Relaxed point defects in Na6Mg3Ge4Se12 (P2)

Each is one defect in a periodic cell, named by the atoms that it adds and removes. Nearby atoms may have rearranged, and its site needn't be the most stable one. Unless it was free, the lattice is the bulk crystal's, which may come from another functional.

Na in place of one Ge atom (Ge11Mg9Na19Se36, charge +3), loosely relaxed in r2SCAN:
75
Lattice="0 -11.7699 0 -9.0288 0 7.5743 -11.3115 0 -7.6012" pbc="T T T"
Se -11.241 -11.653 -6.211
Se -10.238 -2.019 -5.893
Se -10.157 -5.571 -5.769
Na -12.519 -9.669 -3.773
Na -12.419 -5.871 -3.824
Na -12.454 -2.111 -3.778
Na -8.836 -0.231 -3.81
Na -8.908 -7.731 -3.73
Na -8.838 -3.781 -3.746
Se -14.724 -9.854 -1.977
Se -11.258 -11.719 -1.883
Se -7.984 -9.902 -1.935
Se -11.126 -7.883 -1.895
Se -17.949 -7.824 -1.876
Se -4.357 -7.838 -1.872
Se -14.66 -5.69 -1.897
Se -4.435 -11.702 -1.778
Se -7.832 -5.736 -1.84
Se -11.306 -3.878 -1.764
Se -18.119 -3.799 -1.792
Se -4.563 -3.84 -1.795
Se -14.679 -1.998 -1.777
Se -7.923 -2.014 -1.672
Se -18.03 -11.637 -1.533
Ge -16.918 -5.78 -1.259
Ge -13.532 -11.753 -1.238
Ge -10.104 -5.861 -1.224
Ge -3.359 -5.791 -1.218
Ge -6.739 -0.007 -1.241
Mg -16.627 -9.626 -0.244
Mg -3.434 -9.731 -0.111
Na -13.501 -7.794 -0.056
Mg -16.837 -1.967 -0.075
Mg -3.467 -1.939 -0.096
Mg -10.085 -9.772 -0.044
Na -6.746 -7.864 -0.033
Mg -13.506 -3.935 -0.028
Mg -6.762 -3.919 -0.011
Mg -10.11 -1.921 -0.003
Ge -13.523 -11.751 1.129
Ge -16.94 -5.782 1.104
Ge -10.149 -5.811 1.145
Ge -6.744 -0.012 1.121
Ge -3.369 -5.843 1.153
Se -15.877 -11.654 1.565
Se -12.38 -1.993 1.591
Se -5.578 -2.016 1.61
Se -9.044 -11.674 1.679
Se -2.283 -11.662 1.74
Se -16.026 -7.885 1.747
Se -15.73 -3.824 1.695
Se -8.972 -3.834 1.707
Se -2.188 -3.844 1.676
Se -5.424 -9.958 1.832
Se -12.301 -9.862 1.779
Se -2.295 -7.863 1.769
Se -9.119 -7.841 1.777
Se -5.624 -5.773 1.798
Se -12.418 -5.715 1.778
Na -14.628 -9.73 3.726
Na -7.889 -9.71 3.733
Na -11.286 -7.808 3.7
Na -4.507 -7.82 3.718
Na -14.625 -5.761 3.728
Na -7.885 -5.713 3.737
Na -4.592 -3.798 3.72
Na -11.326 -3.693 3.724
Na -11.247 -0.082 3.728
Na -4.707 -0.167 3.878
Se -10.141 -5.64 5.655
Se -10.182 -9.836 5.872
Se -10.142 -1.952 6.013
Ge -9.019 -11.744 6.468
Na -9.008 -7.606 7.482
Mg -9.038 -3.95 7.476

Na in place of one Ge atom (Ge11Mg9Na19Se36, charge -1), relaxed in r2SCAN:
75
Lattice="0 -11.7699 0 -9.0288 0 7.5743 -11.3115 0 -7.6012" pbc="T T T"
Se -10.171 -9.981 -6.078
Se -10.204 -1.911 -6.107
Se -10.153 -5.691 -5.782
Na -12.358 -9.864 -4.062
Na -9.146 -7.993 -4.067
Na -9.089 -0.034 -4.06
Na -8.942 -3.676 -3.965
Na -12.327 -1.898 -4.036
Na -12.447 -5.899 -3.848
Se -14.762 -9.871 -1.911
Se -8.034 -9.879 -1.941
Se -11.165 -7.891 -1.921
Se -17.971 -7.842 -1.919
Se -4.405 -7.84 -1.856
Se -14.68 -5.699 -1.901
Se -7.885 -5.721 -1.921
Se -11.263 -11.741 -1.83
Se -4.498 -11.684 -1.803
Se -18.134 -3.853 -1.842
Se -11.34 -3.876 -1.812
Se -4.569 -3.843 -1.787
Se -14.659 -1.999 -1.775
Se -7.979 -2.008 -1.735
Se -18.157 -11.758 -1.469
Ge -10.13 -5.865 -1.266
Ge -16.955 -5.818 -1.272
Ge -6.795 -0.004 -1.28
Ge -13.56 -11.745 -1.205
Ge -3.387 -5.809 -1.205
Mg -10.129 -9.801 -0.054
Na -13.537 -7.84 -0.054
Na -6.788 -7.844 -0.062
Mg -13.54 -3.921 -0.056
Mg -6.775 -3.908 -0.082
Mg -17.011 -9.853 -0.039
Mg -3.328 -9.868 0.004
Mg -20.322 -3.833 -0.033
Mg -17.009 -1.904 -0.037
Mg -10.143 -1.93 -0.037
Mg -3.336 -1.847 -0.009
Ge -16.927 -5.822 1.101
Ge -10.166 -5.85 1.119
Ge -6.786 -0.006 1.093
Ge -3.428 -5.852 1.173
Ge -13.491 -0.01 1.171
Se -2.174 -11.749 1.547
Se -9.089 -11.719 1.648
Se -12.339 -2.028 1.608
Se -5.619 -2.009 1.582
Se -15.78 -11.713 1.715
Se -8.968 -3.875 1.677
Se -15.724 -3.846 1.652
Se -12.248 -9.893 1.828
Se -5.61 -9.881 1.813
Se -9.153 -7.875 1.805
Se -2.4 -7.86 1.83
Se -15.893 -7.844 1.752
Se -12.413 -5.703 1.761
Se -5.698 -5.726 1.777
Se -2.24 -3.899 1.778
Na -14.643 -9.725 3.736
Na -14.63 -5.819 3.72
Na -4.623 -3.74 3.746
Na -4.5 -0.069 3.703
Na -4.542 -7.877 3.75
Na -7.918 -5.828 3.76
Na -11.193 -3.634 3.872
Na -7.931 -10.027 4.019
Na -11.107 -8.015 4.01
Na -11.077 -0.107 3.99
Se -10.152 -5.686 5.735
Se -10.164 -9.989 6.053
Se -10.12 -1.887 6.183
Ge -9.003 -11.748 7.554
Na -9.017 -7.798 7.559

Na in place of one Ge atom (Ge11Mg9Na19Se36, charge -3), loosely relaxed in r2SCAN:
75
Lattice="0 -11.7699 0 -9.0288 0 7.5743 -11.3115 0 -7.6012" pbc="T T T"
Se -10.121 -2.034 -5.969
Se -10.04 -9.815 -5.892
Se -10.137 -5.736 -5.822
Na -12.306 -9.913 -4.122
Na -12.353 -1.822 -4.123
Na -9.12 -0.036 -4.084
Na -9.073 -7.945 -4.048
Na -8.958 -3.709 -3.981
Na -12.416 -5.919 -3.892
Se -8.038 -9.882 -1.92
Se -14.615 -9.816 -1.922
Se -11.167 -7.89 -1.92
Se -17.941 -7.843 -1.918
Se -4.491 -7.821 -1.853
Se -14.665 -5.688 -1.926
Se -7.889 -5.722 -1.91
Se -18.127 -3.853 -1.862
Se -11.219 -11.765 -1.812
Se -4.517 -11.676 -1.804
Se -11.341 -3.891 -1.815
Se -4.62 -3.872 -1.791
Se -14.589 -2.014 -1.797
Se -7.971 -2.018 -1.74
Se -17.935 -11.738 -1.586
Ge -10.134 -5.872 -1.265
Ge -16.942 -5.812 -1.279
Ge -6.801 -0.007 -1.254
Ge -13.527 -11.748 -1.228
Ge -3.412 -5.822 -1.219
Mg -10.128 -9.822 -0.055
Na -13.5 -7.817 -0.062
Na -6.803 -7.844 -0.05
Mg -13.541 -3.907 -0.066
Mg -6.774 -3.907 -0.079
Mg -10.141 -1.942 -0.052
Mg -17.076 -9.873 0.015
Mg -3.236 -9.898 -0.036
Mg -17.088 -1.853 -0.012
Mg -3.287 -1.79 0.019
Ge -10.162 -5.851 1.117
Ge -16.907 -5.812 1.093
Ge -13.485 -0.017 1.15
Ge -6.81 -0.022 1.119
Ge -3.432 -5.858 1.162
Se -9.125 -11.766 1.636
Se -15.7 -3.83 1.625
Se -12.334 -2.038 1.604
Se -5.652 -2.037 1.571
Se -15.756 -11.699 1.738
Se -2.41 -11.725 1.696
Se -8.96 -3.885 1.676
Se -12.243 -9.895 1.803
Se -9.152 -7.869 1.798
Se -2.414 -7.873 1.818
Se -15.789 -7.78 1.757
Se -12.407 -5.696 1.76
Se -5.698 -5.731 1.798
Se -2.234 -3.914 1.785
Se -5.763 -9.853 1.867
Na -14.655 -9.738 3.741
Na -4.533 -7.931 3.747
Na -14.637 -5.783 3.716
Na -4.6 -3.702 3.74
Na -7.93 -5.86 3.791
Na -4.58 -0.01 3.804
Na -11.195 -3.655 3.92
Na -11.18 -7.994 3.977
Na -11.071 -0.122 4.024
Na -7.984 -10.074 4.087
Se -10.172 -5.758 5.745
Se -10.257 -9.86 5.868
Se -10.247 -2.016 6.06
Ge -8.999 -11.722 7.531
Na -9.008 -7.894 7.555
Mg -9.017 -3.745 7.558

Na in place of one Ge atom (Ge11Mg9Na19Se36, charge +2, atomic moments summing to 0.6 μB), loosely relaxed in r2SCAN:
75
Lattice="0 -11.7699 0 -9.0288 0 7.5743 -11.3115 0 -7.6012" pbc="T T T"
Se -11.433 -11.653 -6.054
Se -9.916 -2.137 -5.934
Se -10.135 -5.792 -5.78
Na -12.311 -2.028 -3.886
Na -8.843 -0.277 -3.877
Na -12.513 -9.683 -3.839
Na -8.903 -7.766 -3.786
Na -12.409 -5.86 -3.835
Na -8.866 -3.823 -3.824
Se -14.703 -9.865 -1.994
Se -8.003 -9.91 -1.965
Se -11.239 -11.728 -1.895
Se -17.941 -7.854 -1.873
Se -11.117 -7.883 -1.916
Se -4.379 -7.779 -1.886
Se -14.653 -5.705 -1.911
Se -7.841 -5.739 -1.863
Se -4.468 -11.669 -1.791
Se -11.307 -3.868 -1.783
Se -18.101 -3.833 -1.809
Se -4.558 -3.794 -1.789
Se -14.66 -2.004 -1.794
Se -7.927 -2.032 -1.695
Se -18.087 -11.625 -1.469
Ge -13.514 -11.762 -1.254
Ge -16.913 -5.807 -1.266
Ge -6.765 -0.012 -1.254
Ge -10.104 -5.855 -1.233
Ge -3.354 -5.743 -1.217
Mg -16.625 -9.682 -0.237
Mg -10.094 -9.778 -0.075
Mg -3.467 -9.675 -0.122
Na -13.48 -7.796 -0.06
Na -6.761 -7.841 -0.055
Mg -13.509 -3.94 -0.057
Mg -16.864 -1.954 -0.052
Mg -20.251 -3.901 -0.002
Mg -6.755 -3.909 -0.038
Mg -10.114 -1.925 -0.023
Mg -3.464 -1.857 -0.027
Ge -13.493 -11.747 1.116
Ge -16.908 -5.838 1.099
Ge -10.132 -5.828 1.139
Ge -6.782 -0.006 1.111
Ge -3.368 -5.791 1.156
Se -15.822 -11.658 1.574
Se -9.081 -11.684 1.644
Se -12.37 -1.998 1.581
Se -5.64 -2.012 1.626
Se -2.572 -11.513 1.682
Se -15.953 -7.924 1.72
Se -15.684 -3.889 1.679
Se -8.953 -3.854 1.699
Se -2.172 -3.804 1.718
Se -12.263 -9.865 1.773
Se -5.557 -9.897 1.827
Se -9.114 -7.861 1.784
Se -2.344 -7.825 1.771
Se -12.391 -5.702 1.775
Se -5.628 -5.721 1.786
Na -14.619 -9.728 3.724
Na -11.257 -7.804 3.749
Na -4.527 -7.82 3.712
Na -7.885 -5.768 3.741
Na -14.607 -5.739 3.74
Na -4.583 -3.76 3.735
Na -7.929 -9.776 3.806
Na -11.267 -3.66 3.752
Na -11.221 -0.085 3.793
Na -4.712 -0.139 3.86
Se -10.133 -5.607 5.685
Se -10.22 -9.857 5.889
Se -10.156 -1.931 6.102
Ge -9.059 -11.72 6.676
Na -9.054 -7.659 7.448

Na in place of one Ge atom (Ge11Mg9Na19Se36, charge -2, atomic moments summing to 0.6 μB), relaxed in r2SCAN:
75
Lattice="0 -11.7699 0 -9.0288 0 7.5743 -11.3115 0 -7.6012" pbc="T T T"
Se -10.105 -9.91 -6.001
Se -10.155 -1.976 -6.043
Se -10.144 -5.722 -5.8
Na -12.343 -9.886 -4.1
Na -9.126 -7.993 -4.081
Na -12.348 -1.849 -4.078
Na -9.101 -0.04 -4.074
Na -8.948 -3.677 -3.989
Na -12.431 -5.901 -3.869
Se -8.037 -9.88 -1.939
Se -14.703 -9.841 -1.898
Se -11.164 -7.891 -1.924
Se -17.961 -7.841 -1.92
Se -4.449 -7.83 -1.854
Se -14.673 -5.693 -1.914
Se -7.888 -5.715 -1.918
Se -11.247 -11.748 -1.824
Se -4.509 -11.684 -1.803
Se -18.13 -3.856 -1.85
Se -11.343 -3.88 -1.815
Se -4.592 -3.857 -1.784
Se -14.634 -2.004 -1.773
Se -7.981 -2.012 -1.738
Se -18.043 -11.753 -1.541
Ge -10.132 -5.866 -1.268
Ge -16.949 -5.816 -1.274
Ge -6.801 -0.006 -1.273
Ge -13.547 -11.744 -1.208
Ge -3.402 -5.817 -1.208
Mg -10.128 -9.805 -0.058
Na -13.515 -7.822 -0.06
Na -6.798 -7.84 -0.062
Mg -13.537 -3.917 -0.057
Mg -6.775 -3.907 -0.082
Mg -17.028 -9.87 -0.024
Mg -3.297 -9.895 0.007
Mg -20.325 -3.794 -0.034
Mg -17.039 -1.881 -0.031
Mg -10.144 -1.929 -0.043
Mg -3.311 -1.821 0.011
Ge -10.163 -5.85 1.117
Ge -16.916 -5.823 1.099
Ge -6.792 -0.009 1.099
Ge -3.431 -5.855 1.171
Ge -13.485 -0.012 1.167
Se -9.099 -11.729 1.642
Se -2.29 -11.745 1.63
Se -15.708 -3.847 1.64
Se -12.333 -2.032 1.608
Se -5.638 -2.02 1.576
Se -15.766 -11.71 1.729
Se -8.965 -3.878 1.674
Se -12.242 -9.891 1.819
Se -5.661 -9.862 1.814
Se -9.153 -7.873 1.804
Se -2.408 -7.864 1.832
Se -15.842 -7.82 1.752
Se -12.408 -5.699 1.762
Se -5.699 -5.727 1.789
Se -2.239 -3.906 1.784
Na -14.64 -9.727 3.735
Na -14.632 -5.808 3.721
Na -4.617 -3.719 3.745
Na -4.539 -7.9 3.757
Na -7.927 -5.832 3.775
Na -4.55 -0.035 3.752
Na -11.19 -3.634 3.903
Na -11.137 -8.017 4.014
Na -11.076 -0.114 4.007
Na -7.956 -10.047 4.054
Se -10.163 -5.723 5.745
Se -10.215 -9.931 5.972
Se -10.185 -1.955 6.121
Ge -8.989 -11.735 7.532
Na -9.015 -7.846 7.558

Na in place of one Se atom (Ge12Mg9Na19Se35, charge +1), relaxed in r2SCAN:
75
Lattice="0 -11.7699 0 -9.0288 0 7.5743 -11.3115 0 -7.6012" pbc="T T T"
Ge -11.327 -0.067 -6.456
Se -10.098 -2.06 -6.015
Se -10.141 -9.938 -5.766
Se -10.162 -5.802 -5.809
Na -9.086 -7.898 -3.894
Na -12.416 -5.837 -3.89
Na -9.225 -3.853 -3.868
Na -12.492 -9.808 -3.83
Na -15.841 -7.863 -3.78
Na -9.169 -0.133 -3.805
Se -14.83 -9.992 -1.887
Se -8.052 -9.928 -1.896
Se -4.412 -7.963 -1.857
Se -11.207 -7.918 -1.87
Se -7.905 -5.764 -1.885
Se -18.097 -11.606 -1.829
Se -17.924 -7.775 -1.757
Se -14.661 -5.77 -1.83
Se -4.594 -3.959 -1.802
Se -11.266 -3.878 -1.835
Se -7.915 -2.076 -1.788
Se -4.522 -0.029 -1.829
Se -18.11 -3.881 -1.705
Se -11.295 -0.047 -1.725
Se -14.785 -2.12 -1.648
Ge -10.155 -5.907 -1.233
Ge -3.379 -5.931 -1.231
Ge -13.605 -0.103 -1.219
Ge -6.817 -0.036 -1.23
Ge -16.875 -5.791 -0.91
Mg -13.359 -4.014 -0.283
Mg -17.125 -1.746 -0.303
Mg -10.199 -9.855 -0.053
Mg -3.37 -9.851 -0.02
Mg -17.042 -9.712 -0.023
Na -20.329 -7.862 -0.031
Na -13.615 -7.915 -0.034
Na -6.803 -7.899 -0.042
Mg -20.305 -4.021 -0.019
Mg -6.785 -3.998 -0.037
Mg -10.157 -1.998 -0.027
Mg -3.383 -1.987 -0.028
Ge -10.193 -5.865 1.137
Ge -3.413 -5.879 1.141
Ge -13.595 -0.087 1.14
Ge -6.789 -0.086 1.136
Ge -16.742 -5.643 1.519
Se -5.624 -2.093 1.597
Se -9.104 -0.009 1.641
Se -8.989 -3.894 1.689
Se -2.232 -3.906 1.698
Se -12.524 -2.154 1.658
Se -15.895 -0.166 1.732
Se -2.323 -0.016 1.679
Se -12.354 -9.986 1.811
Se -5.572 -9.958 1.802
Se -15.961 -7.982 1.764
Se -9.194 -7.9 1.789
Se -2.405 -7.909 1.802
Se -5.678 -5.787 1.777
Se -12.481 -5.736 1.75
Na -14.753 -9.783 3.691
Na -11.316 -7.937 3.737
Na -14.703 -2.112 3.743
Na -11.225 -0.162 3.733
Na -4.534 -0.209 3.737
Na -7.899 -9.672 3.786
Na -14.683 -6.141 3.763
Na -7.832 -5.771 3.831
Na -11.185 -3.821 3.752
Na -4.548 -3.849 3.792
Se -10.292 -9.921 5.707
Se -10.159 -5.801 5.689
Se -10.21 -2.076 5.88
Ge -9.08 -0.05 6.356

Na in place of one Se atom (Ge12Mg9Na19Se35, charge +3), relaxed in r2SCAN:
75
Lattice="0 -11.7699 0 -9.0288 0 7.5743 -11.3115 0 -7.6012" pbc="T T T"
Ge -11.29 -0.054 -6.463
Se -10.056 -2.067 -6.062
Se -10.078 -9.922 -5.794
Se -10.251 -5.753 -5.738
Na -12.457 -9.811 -3.816
Na -12.504 -5.931 -3.806
Na -9.244 -3.715 -3.799
Na -9.137 -0.093 -3.778
Na -5.629 -9.857 -3.73
Na -9.063 -7.973 -3.734
Na -5.586 -6.117 -3.7
Na -5.558 -1.987 -3.727
Se -18.094 -11.6 -1.873
Se -8.012 -9.907 -1.852
Se -11.224 -7.893 -1.857
Se -7.916 -5.717 -1.931
Se -11.298 -3.857 -1.868
Se -14.83 -9.954 -1.832
Se -4.368 -7.945 -1.821
Se -14.615 -5.731 -1.774
Se -4.573 -3.948 -1.766
Se -18.135 -3.806 -1.789
Se -7.882 -2.049 -1.778
Se -4.49 -0.008 -1.766
Se -17.939 -7.763 -1.7
Se -11.281 -0.008 -1.713
Se -14.77 -2.09 -1.61
Ge -10.167 -5.87 -1.255
Ge -16.859 -5.673 -1.253
Ge -3.351 -5.91 -1.192
Ge -13.582 -0.069 -1.196
Ge -6.794 -0.022 -1.18
Mg -17.089 -1.666 -0.302
Mg -13.282 -3.897 -0.212
Mg -16.968 -9.922 -0.013
Mg -3.371 -9.851 0.023
Mg -10.173 -9.824 -0.024
Na -13.54 -7.903 -0.019
Na -6.77 -7.854 -0.023
Na -0.116 -7.923 -0.031
Mg -6.773 -3.977 -0.018
Mg -10.124 -1.953 -0.039
Mg -3.379 -1.958 0.016
Ge -17.275 -6.369 0.975
Ge -10.201 -5.825 1.115
Ge -3.382 -5.873 1.18
Ge -6.788 -0.07 1.178
Ge -13.568 -0.038 1.16
Se -5.618 -2.074 1.624
Se -9.105 -11.758 1.664
Se -12.497 -5.691 1.747
Se -9.002 -3.854 1.665
Se -2.172 -3.91 1.744
Se -12.501 -2.097 1.699
Se -15.877 -0.122 1.744
Se -2.27 -0.006 1.714
Se -12.373 -9.919 1.845
Se -5.565 -9.94 1.819
Se -15.926 -7.995 1.848
Se -2.391 -7.914 1.842
Se -9.188 -7.846 1.779
Se -5.639 -5.76 1.832
Na -7.964 -9.717 3.716
Na -7.917 -5.739 3.721
Na -4.446 -3.733 3.725
Na -4.498 -0.16 3.736
Na -11.213 -0.132 3.735
Na -11.276 -7.899 3.764
Na -4.56 -7.946 3.777
Na -11.181 -3.81 3.762
Se -10.294 -9.914 5.705
Se -10.124 -5.772 5.728
Se -10.22 -2.043 5.875
Ge -9.073 -0.028 6.35
Mg -9.101 -3.912 7.51

Na in place of one Se atom (Ge12Mg9Na19Se35, charge -1), relaxed in r2SCAN:
75
Lattice="0 -11.7699 0 -9.0288 0 7.5743 -11.3115 0 -7.6012" pbc="T T T"
Na -11.308 -7.881 -7.6
Mg -11.266 -4.038 -7.561
Ge -11.294 -0.082 -6.43
Se -10.046 -2.075 -5.995
Se -10.112 -9.954 -5.755
Se -10.253 -5.841 -5.837
Na -12.428 -9.752 -3.77
Na -9.167 -7.829 -3.778
Na -12.369 -5.843 -3.804
Na -9.315 -3.972 -3.796
Na -9.075 -0.161 -3.833
Na -5.814 -6.258 -3.658
Se -7.966 -9.954 -1.966
Se -14.741 -5.765 -1.995
Se -14.826 -9.94 -1.899
Se -4.328 -7.966 -1.874
Se -7.808 -2.1 -1.917
Se -11.255 -11.768 -1.765
Se -18.081 -11.617 -1.835
Se -4.592 -3.947 -1.79
Se -4.421 -0.003 -1.822
Se -11.233 -7.888 -1.739
Se -17.944 -7.777 -1.742
Se -8.016 -5.787 -1.741
Se -18.103 -3.888 -1.677
Se -11.269 -3.897 -1.736
Se -14.779 -2.039 -1.689
Ge -6.735 -0.075 -1.314
Ge -3.357 -5.903 -1.233
Ge -13.557 -0.029 -1.224
Ge -16.863 -5.803 -0.891
Ge -10.234 -5.904 -0.805
Mg -13.47 -3.982 -0.395
Mg -17.093 -1.737 -0.311
Na -6.76 -7.919 -0.072
Mg -10.103 -2.044 -0.052
Mg -3.372 -1.991 -0.057
Mg -3.366 -9.881 -0.023
Mg -10.115 -9.771 -0.024
Mg -17.029 -9.722 -0.035
Mg -6.839 -4.014 -0.029
Na -13.664 -7.712 0.068
Ge -13.519 -11.751 1.14
Ge -3.39 -5.88 1.147
Ge -6.765 -0.094 1.059
Ge -16.769 -5.66 1.577
Se -8.92 -3.795 1.622
Se -5.574 -2.077 1.56
Se -12.358 -1.952 1.645
Se -9.066 -0.04 1.567
Se -8.987 -8.061 1.718
Ge -10.392 -5.887 1.658
Se -13.352 -5.285 1.734
Se -2.226 -3.897 1.72
Se -15.838 -0.184 1.69
Se -2.285 -0.035 1.693
Se -5.51 -9.993 1.762
Se -12.346 -9.832 1.808
Se -16.087 -8.035 1.82
Se -2.402 -7.928 1.805
Se -5.657 -5.807 1.763
Na -14.72 -2.839 3.14
Na -14.707 -9.798 3.674
Na -7.882 -9.736 3.703
Na -7.885 -5.754 3.713
Na -11.278 -3.845 3.669
Na -4.503 -0.186 3.713
Na -11.198 -0.117 3.681
Na -11.121 -7.942 3.753
Na -4.577 -7.856 3.781
Na -4.611 -3.825 3.757
Se -10.261 -9.943 5.727
Se -10.132 -5.77 5.705
Se -10.179 -2.102 5.879
Ge -9.061 -0.079 6.374

Na in place of one Se atom (Ge12Mg9Na19Se35, charge -3), relaxed in r2SCAN:
75
Lattice="0 -11.7699 0 -9.0288 0 7.5743 -11.3115 0 -7.6012" pbc="T T T"
Se -9.225 -2.448 -6.092
Se -10.283 -5.957 -5.87
Ge -11.383 -0.421 -5.837
Se -10.181 -9.974 -5.742
Na -12.452 -9.778 -3.875
Na -9.205 -7.973 -3.922
Na -9.017 -0.203 -3.949
Na -12.369 -5.87 -3.83
Na -9.296 -4.063 -3.809
Na -5.827 -6.209 -3.695
Se -7.979 -9.918 -1.966
Se -14.738 -5.737 -2.013
Se -4.46 -11.716 -1.853
Se -14.775 -9.882 -1.924
Se -4.357 -7.899 -1.858
Se -7.863 -2.066 -1.867
Se -11.192 -11.725 -1.766
Se -11.22 -7.879 -1.758
Se -11.246 -3.892 -1.755
Se -4.618 -3.902 -1.818
Se -14.661 -1.968 -1.764
Se -18.134 -11.594 -1.709
Se -17.92 -7.798 -1.729
Se -8.012 -5.773 -1.717
Ge -6.755 -0.045 -1.31
Ge -13.487 -11.698 -1.214
Ge -3.356 -5.828 -1.239
Ge -16.89 -5.778 -0.922
Ge -10.236 -5.905 -0.8
Mg -16.998 -1.821 -0.557
Mg -13.466 -3.947 -0.469
Mg -3.405 -9.809 -0.053
Na -6.787 -7.867 -0.068
Mg -10.088 -9.74 -0.016
Na -0.015 -7.954 0.005
Mg -6.859 -3.964 -0.03
Mg -10.117 -2.011 -0.044
Mg -3.349 -1.869 0.024
Mg -17.117 -9.768 0.098
Na -13.665 -7.675 0.054
Mg -20.065 -3.946 0.091
Ge -3.361 -5.797 1.145
Ge -6.787 -0.041 1.066
Ge -13.447 -11.632 1.163
Se -2.559 -11.61 1.609
Ge -16.805 -5.64 1.584
Se -8.977 -3.815 1.639
Se -5.636 -2.051 1.566
Se -9.087 -0.026 1.573
Ge -10.468 -5.887 1.668
Se -5.644 -5.74 1.745
Se -13.426 -5.171 1.685
Se -12.342 -1.873 1.663
Se -15.728 -0.014 1.705
Se -5.667 -9.879 1.782
Se -12.221 -9.74 1.823
Se -16.02 -8.019 1.772
Se -8.983 -8.001 1.777
Se -2.44 -7.864 1.806
Se -2.194 -3.832 1.775
Na -15.044 -2.843 2.692
Na -14.682 -9.753 3.665
Na -7.885 -5.825 3.679
Na -11.318 -3.784 3.724
Na -4.557 -3.779 3.72
Na -4.532 -0.06 3.699
Na -7.93 -9.793 3.805
Na -4.584 -7.825 3.782
Na -11.098 -0.158 3.808
Na -11.029 -8.01 3.921
Se -10.137 -5.77 5.684
Se -6.801 -3.957 5.684
Se -10.216 -10.04 5.881
Se -10.153 -2.13 6.038
Ge -9.054 -0.145 6.867

Na in place of one Se atom (Ge12Mg9Na19Se35, charge +2, atomic moments summing to 0.5 μB), relaxed in r2SCAN:
75
Lattice="0 -11.7699 0 -9.0288 0 7.5743 -11.3115 0 -7.6012" pbc="T T T"
Ge -11.306 -0.049 -6.457
Se -10.075 -2.054 -6.031
Se -10.104 -9.919 -5.785
Se -10.215 -5.789 -5.747
Na -12.459 -9.806 -3.824
Na -5.668 -9.807 -3.8
Na -9.09 -7.943 -3.805
Na -5.628 -6.139 -3.754
Na -12.466 -5.876 -3.833
Na -9.248 -3.774 -3.823
Na -9.149 -0.107 -3.8
Se -18.097 -11.608 -1.852
Se -14.824 -9.967 -1.867
Se -8.036 -9.911 -1.872
Se -11.221 -7.898 -1.855
Se -7.916 -5.731 -1.91
Se -4.38 -7.946 -1.833
Se -17.915 -7.786 -1.766
Se -14.651 -5.75 -1.786
Se -11.291 -3.859 -1.842
Se -4.583 -3.945 -1.79
Se -7.894 -2.052 -1.784
Se -4.501 -0.005 -1.798
Se -18.121 -3.865 -1.716
Se -11.283 -0.025 -1.721
Se -14.78 -2.099 -1.626
Ge -10.167 -5.88 -1.241
Ge -3.359 -5.908 -1.214
Ge -13.59 -0.08 -1.212
Ge -6.802 -0.018 -1.207
Ge -16.885 -5.77 -1.06
Mg -17.104 -1.7 -0.297
Mg -13.331 -3.953 -0.241
Mg -17.014 -9.79 -0.042
Mg -10.187 -9.835 -0.036
Mg -3.362 -9.84 0.003
Na -13.578 -7.907 -0.009
Na -6.788 -7.872 -0.04
Mg -6.774 -3.98 -0.03
Mg -10.141 -1.971 -0.032
Mg -3.378 -1.963 -0.003
Ge -10.194 -5.839 1.129
Ge -13.577 -0.047 1.146
Ge -3.392 -5.863 1.156
Ge -6.784 -0.072 1.154
Ge -16.936 -5.898 1.367
Se -5.617 -2.077 1.608
Se -9.099 -11.759 1.654
Se -2.293 -11.767 1.7
Se -8.992 -3.869 1.678
Se -2.206 -3.893 1.724
Se -12.517 -2.115 1.681
Se -15.885 -0.099 1.728
Se -12.345 -9.948 1.828
Se -5.563 -9.941 1.805
Se -15.953 -8.009 1.834
Se -9.186 -7.866 1.787
Se -2.375 -7.893 1.815
Se -5.656 -5.773 1.791
Se -12.486 -5.705 1.757
Na -7.925 -9.699 3.743
Na -4.521 -0.183 3.738
Na -11.214 -0.143 3.737
Na -11.282 -7.91 3.762
Na -4.533 -7.902 3.782
Na -7.86 -5.774 3.779
Na -11.178 -3.805 3.76
Na -4.507 -3.8 3.766
Na -14.639 -2.009 3.793
Se -10.288 -9.912 5.71
Se -10.133 -5.775 5.716
Se -10.215 -2.058 5.889
Ge -9.076 -0.037 6.356
Na -9.046 -7.888 7.54
Mg -9.044 -3.959 7.56
